Relaxed crystal structures

Al4SiS4 (I-4), relaxed in r2SCAN+rVV10:
{"group": "I-4", "cell": {"a": 8.482, "c": 5.416}, "sites": [["Al", "8g", 0.1983, 0.394, 0.9879], ["Si", "2c", 0, 0.5, 0.25], ["S", "8g", 0.1007, 0.1956, 0.7369]]}

Ga4SiS4 (I-4), relaxed in r2SCAN+rVV10:
{"group": "I-4", "cell": {"a": 8.471, "c": 5.413}, "sites": [["Ga", "8g", 0.1961, 0.3946, 0.9915], ["Si", "2c", 0, 0.5, 0.25], ["S", "8g", 0.0988, 0.1922, 0.7418]]}

Ga4SnS4 (I-4), relaxed in r2SCAN+rVV10:
{"group": "I-4", "cell": {"a": 8.682, "c": 5.596}, "sites": [["Ga", "8g", 0.2027, 0.3876, 0.9721], ["Sn", "2c", 0, 0.5, 0.25], ["S", "8g", 0.1018, 0.192, 0.7303]]}

Tl4SiS4 (I-4), relaxed in r2SCAN+rVV10:
{"group": "I-4", "cell": {"a": 8.662, "c": 6.693}, "sites": [["Tl", "8g", 0.0421, 0.1909, 0.8101], ["Si", "2c", 0, 0.5, 0.25], ["S", "8g", 0.1903, 0.4278, 0.0708]]}

PtGe4S4 (I-4), relaxed in r2SCAN:
{"group": "I-4", "cell": {"a": 8.685, "c": 5.678}, "sites": [["Ge", "8g", 0.1859, 0.3989, 0.9956], ["Pt", "2c", 0, 0.5, 0.25], ["S", "8g", 0.1038, 0.1917, 0.7224]]}

In4SiS4 (I-4), relaxed in r2SCAN+rVV10:
{"group": "I-4", "cell": {"a": 9.099, "c": 5.828}, "sites": [["In", "8g", 0.1969, 0.3939, 0.9922], ["Si", "2c", 0, 0.5, 0.25], ["S", "8g", 0.0956, 0.1881, 0.7478]]}

Ga4GeS4 (Cc), relaxed in r2SCAN+rVV10:
{"group": "Cc", "cell": {"a": 13.089, "b": 6.658, "c": 9.912, "beta": 112.43}, "sites": [["Ge", "4a", 0, 0.1549, 0], ["S", "4a", 0.9047, 0.6616, 0.806], ["S", "4a", 0.8033, 0.1893, 0.5898], ["S", "4a", 0.7048, 0.6684, 0.3971], ["S", "4a", 0.6137, 0.1537, 0.2051], ["Ga", "4a", 0.9604, 0.8127, 0.0332], ["Ga", "4a", 0.8521, 0.3296, 0.8191], ["Ga", "4a", 0.6497, 0.3423, 0.4188], ["Ga", "4a", 0.5524, 0.8322, 0.2262]]}
